Relaxed structures from a DFT study of PtBr3 (R-3)

They can include metastable forms and reference structures, such as a clean host or a free molecule. Learned potentials proposed many of the starting structures, and made any amorphous part.

A crystal (PtBr3), relaxed in rev-vdW-DF2:
{"group": "R-3", "cell": {"a": 22.385, "c": 9.127}, "sites": [["Br", "18f", 0.0088, 0.0943, 0.6871], ["Br", "18f", 0.0225, 0.2022, 0.3543], ["Br", "18f", 0.0288, 0.3945, 0.6698], ["Br", "18f", 0.034, 0.4862, 0.3239], ["Br", "18f", 0.0524, 0.6016, 0.9945], ["Br", "18f", 0.0768, 0.8976, 0.9993], ["Pt", "18f", 0.0088, 0.095, 0.1586], ["Pt", "18f", 0.0276, 0.2991, 0.5049]]}
